Relaxed structures: La5NS4

In La5NS4, one La atom in 15 (site 2 of 3) was replaced by Zr or Gd. All runs used one cell of 30 atoms, in which the atoms and the lattice relaxed.

La5NS4 (C2/m), relaxed in PBEsol:
{"group": "C2/m", "cell": {"a": 6.876, "b": 3.972, "c": 17.018, "beta": 97.69}, "sites": [["La", "2a", 0, 0, 0], ["La", "4i", 0.0979, 0.5, 0.7932], ["La", "4i", 0.1938, 0, 0.5809], ["N", "2d", 0, 0.5, 0.5], ["S", "4i", 0.1037, 0, 0.3113], ["S", "4i", 0.2011, 0.5, 0.1039]]}

La5NS4 (C2/m), relaxed in r2SCAN:
{"group": "C2/m", "cell": {"a": 6.972, "b": 4.027, "c": 17.235, "beta": 97.7}, "sites": [["La", "2a", 0, 0, 0], ["La", "4i", 0.098, 0.5, 0.7934], ["La", "4i", 0.1937, 0, 0.5805], ["N", "2d", 0, 0.5, 0.5], ["S", "4i", 0.1036, 0, 0.3111], ["S", "4i", 0.2011, 0.5, 0.1039]]}

Zr substituting for La (site 2 of 3) in La5NS4 (C2/m), 1 in 15, relaxed in PBEsol:
30
Lattice="-5.8995 -3.4061 -0.0007 0.0032 -6.8178 -0.0004 1.9681 1.1363 16.8046" pbc="T T T"
S -1.965 -5.679 1.74
S -3.933 -2.27 1.74
S 0.002 -2.274 1.74
La -3.929 -4.543 3.498
La 0.003 -4.543 3.498
La -1.968 -1.136 3.499
S -3.93 -6.815 5.265
S -1.964 -3.407 5.265
S 0.001 0 5.309
La -1.959 -5.683 7.094
La -3.935 -2.272 7.093
La 0.002 -2.267 7.094
N 0.004 -4.898 8.565
N -4.236 -4.365 8.565
N -1.659 -0.958 8.564
Zr 0.001 0.001 9.606
La -3.931 -6.817 9.816
La -1.967 -3.407 9.816
S -1.865 -5.737 11.454
S -4.032 -2.328 11.456
S 0.001 -2.158 11.455
La -3.91 -4.555 13.258
La 0.003 -4.52 13.259
La -1.987 -1.147 13.259
S -3.93 -6.816 15.017
S -1.965 -3.407 15.018
S 0.002 0.001 14.992
La -1.96 -5.682 16.775
La 0.002 -2.269 16.775
La 1.965 1.135 16.777

Zr substituting for La (site 2 of 3) in La5NS4 (C2/m), 1 in 15, relaxed in r2SCAN:
30
Lattice="-5.992 -3.4595 -0.001 0.0027 -6.9236 -0.0005 1.9994 1.1544 17.0142" pbc="T T T"
S -1.996 -5.769 1.759
S -3.993 -2.305 1.758
S 0.001 -2.308 1.76
La -3.991 -4.614 3.531
La 0.003 -4.613 3.531
La -1.999 -1.154 3.534
S -3.992 -6.922 5.313
S -1.996 -3.46 5.313
S 0.001 0.001 5.37
La -1.997 -5.767 7.188
La -3.989 -2.303 7.188
La 0.002 -2.31 7.189
N 0.004 -5.014 8.673
N -4.338 -4.413 8.673
N -1.65 -0.953 8.671
Zr 0.002 0.001 9.697
La -3.993 -6.923 9.944
La -1.997 -3.461 9.944
S -1.902 -5.822 11.608
S -4.088 -2.36 11.609
S 0.001 -2.2 11.609
La -3.976 -4.623 13.433
La 0.003 -4.596 13.434
La -2.013 -1.162 13.434
S -3.991 -6.921 15.204
S -1.995 -3.46 15.205
S 0.002 0.001 15.188
La -1.993 -5.768 16.984
La -3.993 -2.306 16.985
La 0.003 -2.306 16.985

Gd substituting for La (site 2 of 3) in La5NS4 (C2/m), 1 in 15, spin-polarized, relaxed in PBEsol:
30
Lattice="-5.9301 -3.4237 0.003 0.0013 -6.8496 0.0015 1.9703 1.1376 16.8366" pbc="T T T"
S -3.954 -2.283 1.75
S 0.001 -2.283 1.749
S -1.976 -5.707 1.75
La -3.952 -4.566 3.496
La 0.001 -4.565 3.495
La -1.978 -1.142 3.495
S -3.954 -6.85 5.266
S -1.978 -3.425 5.265
S -0.001 -0.001 5.269
La -1.963 -5.718 7.088
La -3.97 -2.292 7.089
La -0.002 -2.267 7.087
N -0.002 -4.681 8.474
N -4.054 -4.511 8.475
N -1.882 -1.086 8.474
La -3.957 -6.852 9.799
La -1.981 -3.427 9.798
Gd -0.005 -0.003 9.758
S -1.932 -5.739 11.546
S -4.007 -2.313 11.546
S -0.005 -2.23 11.545
La -3.948 -4.576 13.325
La -0.005 -4.557 13.323
La -1.994 -1.151 13.323
S -3.959 -6.853 15.073
S -1.983 -3.428 15.071
S -0.007 -0.004 15.055
La -1.981 -5.713 16.827
La -0.006 -2.285 16.826
La 1.969 1.137 16.824

Gd substituting for La (site 2 of 3) in La5NS4 (C2/m), 1 in 15, spin-polarized, relaxed in r2SCAN:
30
Lattice="-6.0133 -3.4718 0.0031 0.0016 -6.9463 0.0016 1.9978 1.1534 17.0484" pbc="T T T"
S -2.003 -5.787 1.772
S -4.009 -2.315 1.772
S 0.001 -2.315 1.77
La -4.007 -4.631 3.537
La 0.001 -4.629 3.535
La -2.006 -1.158 3.536
S -4.009 -6.946 5.33
S -2.005 -3.473 5.328
S -0.001 -0.001 5.333
La -1.987 -5.8 7.182
La -4.029 -2.326 7.183
La -0.002 -2.295 7.181
N -0.001 -4.761 8.583
N -4.123 -4.567 8.585
N -1.896 -1.095 8.583
La -4.014 -6.949 9.918
La -2.01 -3.476 9.917
Gd -0.005 -0.003 9.868
S -1.96 -5.82 11.693
S -4.063 -2.346 11.693
S -0.005 -2.262 11.691
La -4.004 -4.639 13.498
La -0.005 -4.623 13.496
La -2.021 -1.167 13.496
S -0.007 -0.004 15.247
S -4.015 -6.949 15.262
S -2.011 -3.477 15.261
La -2.009 -5.793 17.038
La -0.007 -2.318 17.037
La 1.996 1.153 17.035
